Relaxed surfaces of LaFe3O6 (Iba2)

Miller indices refer to the conventional cell with roughly a = 9.8 Å, b = 9.9 Å, c = 9.9 Å. A slab's termination, or an adsorbate's site, needn't be the most stable one. Unless it was free, the lattice is the bulk crystal's, which may come from another functional.

A (101) slab (48 Fe, 16 La and 96 O atoms), relaxed in r2SCAN with the first 60 atoms held:
160
Lattice="9.9084 0 0 0 13.9766 0 0 0 29.3846" pbc="T T F"
O 8.255 4.974 12.499
O 3.301 11.963 12.499
O 8.059 1.952 12.605
O 3.105 8.941 12.605
O 5.257 1.497 13.161
O 3.92 5.195 13.242
O 0.303 8.485 13.161
O 8.874 12.183 13.242
La 2.833 0.351 13.275
La 7.787 7.339 13.275
Fe 2.593 3.668 13.378
Fe 7.547 10.657 13.378
O 0.914 1.767 13.529
Fe 7.547 3.551 13.496
O 5.868 8.755 13.529
Fe 2.593 10.54 13.496
O 1.075 4.751 13.625
O 6.03 11.739 13.625
La 2.121 6.944 13.673
La 7.075 13.932 13.673
O 6.03 3.806 14.577
O 1.075 10.794 14.577
O 3.301 2.681 14.808
O 9.606 6.838 14.82
O 8.255 9.67 14.808
O 4.651 13.826 14.82
Fe 5.018 5.533 14.937
Fe 0.064 12.521 14.937
O 8.874 3.426 15.023
O 3.92 10.414 15.023
O 8.994 0.219 15.088
Fe 0 1.823 15.132
Fe 4.954 1.773 15.083
O 4.04 7.207 15.088
Fe 0 8.762 15.083
Fe 4.954 8.811 15.132
Fe 0.064 5.123 15.349
O 6.803 6.285 15.279
Fe 5.018 12.112 15.349
O 1.849 13.273 15.279
O 6.608 1.505 15.993
O 1.653 8.493 15.993
O 1.849 5.471 16.099
O 6.803 12.46 16.099
O 1.034 1.726 16.736
O 4.651 5.016 16.655
O 5.988 8.714 16.736
O 9.606 12.005 16.655
La 7.075 3.87 16.769
La 2.121 10.858 16.769
Fe 2.361 0.199 16.872
Fe 7.315 7.188 16.872
Fe 7.315 0.082 16.99
O 8.994 5.286 17.023
Fe 2.361 7.071 16.99
O 4.04 12.274 17.023
O 3.879 1.282 17.119
O 8.833 8.27 17.119
La 2.833 3.475 17.167
La 7.787 10.463 17.167
O 4.395 6.637 7.717
O 9.214 6.766 7.713
O 9.349 13.626 7.717
O 4.26 13.754 7.713
O 4.442 3.22 8.11
O 9.396 10.208 8.11
O 9.677 3.171 8.246
O 4.723 10.159 8.246
Fe 0.004 5.076 8.257
Fe 4.958 12.064 8.257
Fe 9.813 1.233 8.433
Fe 4.992 1.458 8.378
Fe 4.911 5.039 8.418
Fe 4.859 8.221 8.433
Fe 0.038 8.447 8.378
Fe 9.866 12.027 8.418
O 1.785 5.291 8.606
O 6.739 12.28 8.606
O 1.717 1.08 8.775
O 6.753 5.096 8.815
O 6.671 8.068 8.775
O 1.799 12.084 8.815
O 6.705 1.306 8.977
O 1.751 8.294 8.977
Fe 7.833 6.671 9.099
Fe 2.879 13.659 9.099
La 2.369 3.207 9.572
La 7.323 10.195 9.572
Fe 2.503 6.713 9.768
Fe 7.458 13.702 9.768
O 9.121 5.365 9.986
O 4.167 12.354 9.986
O 4.106 1.21 10.065
La 7.838 3.285 10.052
O 3.951 5.205 10.093
O 9.061 8.198 10.065
La 2.884 10.273 10.052
O 8.905 12.194 10.093
O 8.969 1.046 10.174
O 4.015 8.034 10.174
O 0.372 3.237 11.148
O 5.326 10.225 11.148
O 1.528 6.253 11.341
O 6.483 13.241 11.341
O 5.886 3.658 11.435
O 0.932 10.646 11.435
Fe 4.852 2.142 11.514
Fe 9.806 9.13 11.514
Fe 0.132 5.009 11.714
Fe 4.984 5.288 11.65
Fe 5.086 11.997 11.714
Fe 0.03 12.277 11.65
O 5.934 6.85 11.756
O 0.979 13.838 11.756
Fe 9.872 1.526 11.875
O 3.043 2.681 11.874
Fe 4.918 8.514 11.875
O 7.997 9.669 11.874
O 8.694 0.391 18.111
O 3.74 7.379 18.111
O 5.243 3.283 18.231
O 0.289 10.271 18.231
O 6.554 6.321 18.302
O 1.6 13.309 18.302
Fe 9.82 1.87 18.599
Fe 5.04 5.182 18.624
Fe 4.866 8.858 18.599
Fe 0.085 12.17 18.624
O 8.262 2.944 18.667
Fe 9.787 5.188 18.711
O 0.886 6.844 18.711
O 3.308 9.932 18.667
Fe 4.833 12.176 18.711
O 5.84 13.832 18.711
O 0.968 3.58 18.899
O 5.922 10.568 18.899
Fe 4.939 1.644 19.001
Fe 9.893 8.633 19.001
O 3.283 4.963 19.143
O 8.237 11.951 19.143
O 3.233 1.996 19.922
O 8.187 8.984 19.922
Fe 7.246 3.699 20.014
Fe 2.292 10.687 20.014
O 8.489 5.098 20.085
O 3.535 12.086 20.085
O 0.097 1.019 20.301
O 6.382 2.077 20.317
Fe 2.383 3.77 20.294
O 5.051 8.007 20.301
O 1.427 9.065 20.317
Fe 7.337 10.758 20.294
La 7.688 0.057 20.372
La 2.734 7.045 20.372
O 5.901 4.878 20.462
O 0.947 11.866 20.462
La 7.044 6.934 20.567
La 2.09 13.922 20.567
O 2.036 5.089 21.433
O 6.99 12.077 21.433

A (110) slab (48 Fe, 16 La and 96 O atoms), relaxed in r2SCAN with the first 60 atoms held:
160
Lattice="9.9183 0 0 0 13.9695 0 0 0 29.8906" pbc="T T F"
O 6.147 3.554 12.876
Fe 4.852 5.004 12.948
O 3.373 6.399 12.917
O 1.188 10.539 12.876
Fe 9.811 11.988 12.948
O 8.332 13.383 12.917
O 3.418 3.545 13.038
Fe 9.811 4.913 13.038
O 8.377 10.53 13.038
Fe 4.852 11.898 13.038
O 2.738 0.498 13.188
O 7.697 7.483 13.188
La 0.004 1.221 13.251
La 4.963 8.206 13.251
La 4.963 1.616 13.649
La 0.004 8.601 13.649
O 0.737 6.289 13.902
O 5.696 13.274 13.902
O 0.668 3.444 14.093
O 5.627 10.429 14.093
O 5.696 5.859 14.329
O 0.737 12.844 14.329
O 7.697 1.675 14.372
O 8.332 4.873 14.433
O 2.738 8.66 14.372
O 3.373 11.858 14.433
Fe 2.431 3.43 14.805
Fe 7.39 10.415 14.805
Fe 2.287 6.899 14.945
Fe 7.246 6.899 14.945
Fe 2.287 13.883 14.945
Fe 7.246 13.883 14.945
Fe 7.39 3.382 15.086
Fe 2.431 10.367 15.086
O 3.373 1.939 15.458
O 2.738 5.137 15.519
O 8.332 8.924 15.458
O 7.697 12.122 15.519
O 0.737 0.953 15.561
O 5.696 7.938 15.561
O 5.627 3.368 15.797
O 0.668 10.353 15.797
O 5.696 0.523 15.988
O 0.737 7.508 15.988
La 0.004 5.196 16.242
La 4.963 12.181 16.242
La 4.963 5.592 16.639
La 0.004 12.576 16.639
O 7.697 6.314 16.703
O 2.738 13.299 16.703
Fe 9.811 1.809 16.943
Fe 4.852 1.9 16.853
O 8.377 3.267 16.853
Fe 4.852 8.794 16.943
Fe 9.811 8.884 16.853
O 3.418 10.252 16.853
O 8.332 0.414 16.974
O 1.188 3.259 17.014
O 3.373 7.398 16.974
O 6.147 10.243 17.014
O 7.942 2.058 7.644
O 1.527 12.041 7.79
Fe 8.086 3.649 8.42
O 7.851 5.319 8.417
O 0.869 8.838 8.372
Fe 2.038 10.283 8.351
Fe 1.93 13.722 8.41
O 5.319 0.789 8.486
O 0.361 0.603 8.825
O 5.202 7.519 8.771
O 3.815 10.322 8.772
Fe 6.995 1.254 9.005
O 9.786 3.579 9.011
La 4.932 5.44 9.25
La 9.551 12.298 9.424
O 6.329 10.497 9.469
La 5.029 12.281 9.461
O 6.668 3.219 9.643
La 0.213 5.862 9.7
Fe 5.043 9.061 9.655
O 3.144 0.141 9.796
O 2.716 6.085 9.85
O 7.488 13.575 9.805
Fe 4.412 1.551 9.903
Fe 0.08 1.983 9.998
Fe 9.899 8.945 9.982
O 3.727 3.241 10.082
O 8.571 7.563 10.138
O 1.346 10.655 10.126
O 8.804 10.38 10.411
O 1.452 1.854 11.252
O 8.56 2.056 11.276
Fe 2.644 7.168 11.334
O 6.259 8.688 11.316
O 3.562 8.9 11.266
Fe 7.217 10.316 11.291
O 5.484 0.838 11.364
Fe 2.449 3.459 11.423
O 5.67 5.923 11.393
Fe 7.381 6.931 11.411
O 0.896 7.85 11.368
Fe 7.387 3.54 11.478
O 0.609 13.105 11.481
Fe 2.395 13.688 11.535
O 1.056 4.635 11.559
O 8.398 5.124 11.566
Fe 2.472 10.423 11.55
O 6.164 11.937 11.631
O 3.504 12.04 11.572
Fe 7.022 13.663 11.662
Fe 2.063 7.119 18.228
O 3.44 1.687 18.325
O 6.015 2.177 18.331
O 8.463 8.742 18.318
O 1.206 8.845 18.26
Fe 7.431 10.358 18.34
Fe 2.428 3.272 18.413
Fe 7.354 7.093 18.356
O 5.568 7.676 18.41
O 0.711 0.889 18.498
Fe 7.408 3.354 18.467
O 0.523 5.975 18.527
O 5.855 12.932 18.522
Fe 2.422 13.851 18.48
O 3.602 4.755 18.614
O 6.411 4.959 18.639
Fe 2.258 10.466 18.599
O 8.52 11.882 18.625
O 1.3 12.094 18.575
Fe 7.603 13.614 18.556
O 3.844 10.402 19.481
O 8.686 3.571 19.809
O 6.304 10.127 19.764
O 3.611 13.219 19.753
Fe 5.038 4.829 19.892
Fe 4.939 11.837 19.909
O 7.674 0.727 20.041
Fe 9.37 5.262 19.987
O 8.102 6.672 20.096
O 2.528 7.205 20.086
La 5.172 0.95 20.191
O 1.71 3.593 20.248
Fe 0.082 11.72 20.235
La 0.07 8.5 20.429
O 1.368 10.285 20.421
La 4.591 8.483 20.466
La 9.891 1.372 20.641
O 4.828 3.234 20.88
Fe 2.034 5.556 20.888
O 5.319 6.209 21.066
O 8.773 10.459 21.118
O 0.241 13.262 21.119
O 0.358 6.022 21.406
O 2.894 1.493 21.476
Fe 3.128 3.163 21.471
Fe 6.888 7.06 21.481
Fe 6.996 10.498 21.539
O 5.827 11.945 21.519
O 6.484 8.741 22.101
O 2.984 4.754 22.248

A (111) slab (48 Fe, 16 La and 96 O atoms, net moment 2 μB), relaxed in r2SCAN with the first 66 atoms held:
160
Lattice="13.9695 0 0 6.9417 12.1309 0 0 0 27.2802" pbc="T T F"
O 16.104 7.025 11.549
O 13.017 0.314 11.683
O 3.617 0.122 11.836
La 15.715 11.454 11.817
O 5.31 2.635 11.862
Fe 8.966 5.183 11.915
O 6.461 0.068 12.032
Fe 10.54 2.135 12.039
Fe 16.041 5.132 11.989
Fe 7.071 1.936 12.071
Fe 14.056 1.936 12.071
Fe 10.542 8.059 12.112
Fe 13.893 8.132 12.136
Fe 17.527 8.059 12.112
La 8.335 11.225 12.142
La 5.764 5.099 12.227
Fe 7.19 8.106 12.173
Fe 3.602 1.973 12.269
O 2.112 3.119 12.278
Fe 12.027 11.011 12.253
Fe 19.102 10.959 12.326
La 12.354 4.87 12.552
O 10.416 6.283 12.602
O 12.126 8.999 12.619
O 8.832 1.975 12.8
O 8.958 8.853 12.826
O 12.03 2.529 13.115
O 17.653 11.977 13.13
O 14.665 5.324 13.182
O 3.54 5.158 13.298
O 8.11 5.078 13.531
O 6.487 7.371 13.749
O 14.64 1.293 13.768
O 14.556 8.046 13.893
O 17.409 8.013 14.018
O 14.887 10.714 14.022
O 6.197 10.752 13.968
O 11.964 11.235 14.184
O 3.717 1.762 14.282
O 6.571 1.656 14.355
O 9.119 11.08 14.404
O 6.032 4.369 14.538
La 15.758 3.377 14.672
O 10.602 4.177 14.692
O 12.295 6.69 14.718
Fe 9.057 9.186 14.844
Fe 15.951 9.238 14.771
O 13.446 4.123 14.887
Fe 7.071 5.991 14.927
Fe 14.056 5.991 14.927
Fe 3.555 6.189 14.895
Fe 7.233 0.03 15.028
Fe 13.937 0.056 14.991
La 8.378 3.148 14.997
Fe 10.542 12.114 14.967
Fe 17.527 12.114 14.967
Fe 12.07 2.935 15.108
Fe 10.587 6.027 15.125
O 9.096 7.173 15.133
La 12.749 9.154 15.082
Fe 5.176 2.883 15.182
La 5.369 8.925 15.408
O 12.169 0.923 15.474
O 17.401 10.338 15.457
O 9.001 0.777 15.682
O 15.817 6.029 15.655
O 9.56 2.453 8.341
O 14.43 2.163 8.527
O 5.613 2.949 8.604
O 13.429 8.23 8.741
O 11.916 3.211 8.812
O 13.78 5.503 8.763
O 6.752 8.105 8.792
O 8.556 4.782 8.884
O 17.852 7.652 8.884
O 15.894 9.37 8.871
O 7.408 11.657 8.873
Fe 10.286 3.968 9.022
O 10.922 5.725 8.954
La 8.93 7.139 9.042
O 19.026 10.569 8.99
O 10.2 11.627 8.973
O 14.585 11.703 9.06
La 12.51 0.801 9.241
Fe 1.822 0.914 9.192
Fe 8.801 1.054 9.201
Fe 13.69 3.731 9.178
La 15.611 6.955 9.197
Fe 4.065 3.77 9.42
Fe 12.446 6.792 9.377
Fe 17.627 9.494 9.399
Fe 6.885 9.937 9.372
Fe 14.05 9.881 9.38
O 3.307 2.099 9.533
Fe 7.09 3.747 9.471
La 5.277 0.713 9.563
Fe 5.472 7.014 9.566
Fe 10.479 10.01 9.696
O 5.552 5.154 9.759
O 8.755 9.54 9.867
O 16.702 4.882 10.115
O 7.463 1.858 10.175
O 10.809 8.167 10.209
O 12.204 10.493 10.152
O 10.245 0.835 10.524
O 1.291 1.062 10.951
O 13.556 3.381 11.016
O 10.332 3.856 11.137
O 7.964 6.708 11.149
O 13.162 6.697 11.169
O 14.576 9.5 11.171
O 7.56 3.987 11.329
O 5.172 7.359 11.423
O 6.521 9.754 11.43
O 17.626 9.806 11.418
O 5.2 6.523 15.867
O 3.788 3.882 16.071
O 7.655 9.241 16.09
O 10.566 9.16 16.183
O 14.957 9.233 16.36
O 13.359 11.388 16.445
O 7.746 5.168 16.572
O 3.373 0.315 16.791
O 15.069 2.817 16.81
O 0.612 0.009 16.872
O 6.188 2.508 16.866
O 13.491 7.079 16.905
O 11.613 2.851 17.036
O 10.646 5.638 17.081
La 8.863 7.378 17.541
O 17.851 8.132 17.496
Fe 10.223 3.899 17.576
Fe 7.468 10.323 17.598
Fe 8.95 1.02 17.698
Fe 1.95 1.395 17.726
Fe 6.9 4 17.726
O 19.528 10.464 17.736
Fe 5.21 6.738 17.77
La 15.581 7.294 17.82
Fe 17.549 10.183 17.815
Fe 3.669 3.998 17.934
Fe 14.32 10.479 17.894
La 12.628 0.974 17.955
O 8.655 2.916 17.957
Fe 12.22 6.346 18.01
O 17.376 12.094 18.041
La 5.238 0.639 18.134
Fe 10.87 9.499 18.101
O 6.724 7.544 18.228
O 5.332 4.869 18.381
O 7.626 0.142 18.541
Fe 14.597 3.811 18.469
O 16.137 4.936 18.516
O 9.025 9.801 18.452
O 3.457 2.259 18.573
O 11.102 7.733 18.648
O 12.447 10.383 18.596
O 13.247 5.007 18.735
O 15.911 9.658 18.657
O 14.489 1.956 19.069

A (011) slab (48 Fe, 16 La and 96 O atoms), relaxed in r2SCAN with the first 60 atoms held:
160
Lattice="9.8474 0 0 0 14.0196 0 0 0 28.9976" pbc="T T F"
O 6.13 1.807 11.803
O 1.207 8.817 11.803
Fe 7.095 0.016 12.04
Fe 7.303 3.443 12.044
Fe 2.171 7.026 12.04
Fe 2.379 10.453 12.044
Fe 2.753 0.107 12.131
Fe 7.676 7.117 12.131
Fe 2.379 3.607 12.209
Fe 7.303 10.617 12.209
O 8.749 5.51 12.354
O 3.825 12.52 12.354
O 6.093 6.26 12.467
O 1.169 13.27 12.467
O 4.089 3.89 12.926
O 3.754 6.688 12.896
O 9.013 10.9 12.926
O 8.678 13.698 12.896
O 1.098 6.802 13.647
O 6.022 13.811 13.647
La 0.28 1.482 13.664
La 5.204 8.492 13.664
O 1.207 3.847 13.845
O 6.715 3.85 13.784
Fe 0 5.328 13.827
Fe 4.924 5.378 13.777
O 1.791 10.86 13.784
O 6.13 10.857 13.845
Fe 4.924 12.338 13.827
Fe 0 12.388 13.777
O 3.039 0.82 13.941
O 7.963 7.83 13.941
La 5.204 1.985 14.168
La 0.28 8.995 14.168
O 7.963 1.708 14.83
O 3.039 8.717 14.83
O 8.641 5.309 15.308
O 3.133 5.37 15.305
O 5.758 6.227 15.266
O 3.717 12.318 15.308
O 8.056 12.38 15.305
O 0.835 13.237 15.266
Fe 7.676 3.518 15.545
Fe 7.469 6.945 15.549
Fe 2.753 10.528 15.545
Fe 2.545 13.955 15.549
Fe 2.171 3.608 15.635
Fe 7.095 10.618 15.635
Fe 7.469 0.099 15.713
Fe 2.545 7.109 15.713
O 1.098 2.001 15.859
O 6.022 9.011 15.859
O 3.754 2.752 15.972
O 8.678 9.762 15.972
O 5.758 0.382 16.431
O 6.093 3.18 16.401
O 0.835 7.392 16.431
O 1.169 10.19 16.401
La 4.643 4.984 17.169
La 9.567 11.994 17.169
O 2.896 1.801 7.896
O 7.82 8.811 7.896
O 7.622 5.441 8.307
O 2.699 12.451 8.307
O 3.077 5.373 8.51
O 8.001 12.383 8.51
Fe 7.336 0.116 8.732
O 6.439 2.21 8.657
Fe 2.783 3.439 8.731
Fe 2.412 7.125 8.732
O 1.515 9.22 8.657
Fe 7.706 10.449 8.731
Fe 2.481 0.256 8.789
O 8.852 3.069 8.829
Fe 7.24 3.739 8.753
Fe 7.404 7.266 8.789
O 3.928 10.079 8.829
Fe 2.317 10.749 8.753
O 0.648 6.942 9.066
O 5.571 13.952 9.066
O 0.788 0.395 9.502
O 5.712 7.405 9.502
O 1.28 3.247 9.743
O 6.204 10.256 9.743
O 4.12 3.223 10.029
O 9.044 10.232 10.029
Fe 5.111 1.647 10.085
Fe 9.777 1.953 10.108
La 9.642 5.103 10.109
Fe 0.187 8.657 10.085
Fe 4.853 8.963 10.108
La 4.718 12.113 10.109
O 3.58 0.413 10.421
O 8.123 0.519 10.359
O 8.504 7.422 10.421
O 3.199 7.529 10.359
O 6.787 4.332 10.484
O 1.863 11.342 10.484
La 4.617 5.526 10.566
La 9.541 12.536 10.566
O 1.924 5.26 11.375
O 6.848 12.27 11.375
O 9.004 2.733 11.748
O 4.081 9.743 11.748
O 1.875 1.87 11.955
O 6.799 8.88 11.955
Fe 4.956 1.894 17.324
O 8.732 3.295 17.275
Fe 0.032 8.904 17.324
O 3.808 10.305 17.275
O 2.934 0.029 17.418
O 8.662 0.305 17.42
Fe 0.07 1.754 17.36
O 7.858 7.039 17.418
O 3.738 7.315 17.42
Fe 4.994 8.764 17.36
O 1.927 4.268 17.479
La 9.74 5.529 17.512
O 6.851 11.277 17.479
La 4.817 12.538 17.512
O 6.553 1.796 18.693
O 1.629 8.805 18.693
O 3.998 2.523 18.841
Fe 7.479 3.401 18.775
O 8.921 9.532 18.841
Fe 2.555 10.411 18.775
O 1.145 1.703 18.907
O 6.452 5.003 18.858
O 6.069 8.712 18.907
O 1.528 12.012 18.858
Fe 2.436 3.538 19.181
Fe 2.783 7.005 19.202
Fe 7.122 6.998 19.244
Fe 7.36 10.548 19.181
Fe 2.198 14.007 19.244
Fe 7.707 14.015 19.202
O 3.68 5.282 19.421
O 1.108 6.286 19.448
O 8.604 12.292 19.421
O 6.032 13.296 19.448
O 8.588 3.69 20.211
O 3.664 10.7 20.211
O 8.622 6.649 20.287
O 3.698 13.659 20.287
Fe 9.785 5.131 20.436
Fe 4.861 12.141 20.436
Fe 5.267 5.062 20.463
Fe 0.344 12.072 20.463
La 5.376 1.472 20.682
O 1.362 3.8 20.718
La 0.453 8.482 20.682
O 6.286 10.81 20.718
O 7.843 0.901 20.836
O 5.865 6.792 20.788
O 2.919 7.911 20.836
O 0.941 13.802 20.788
La 0.033 1.872 21.106
La 4.957 8.882 21.106
O 5.317 3.559 21.432
O 0.393 10.569 21.432
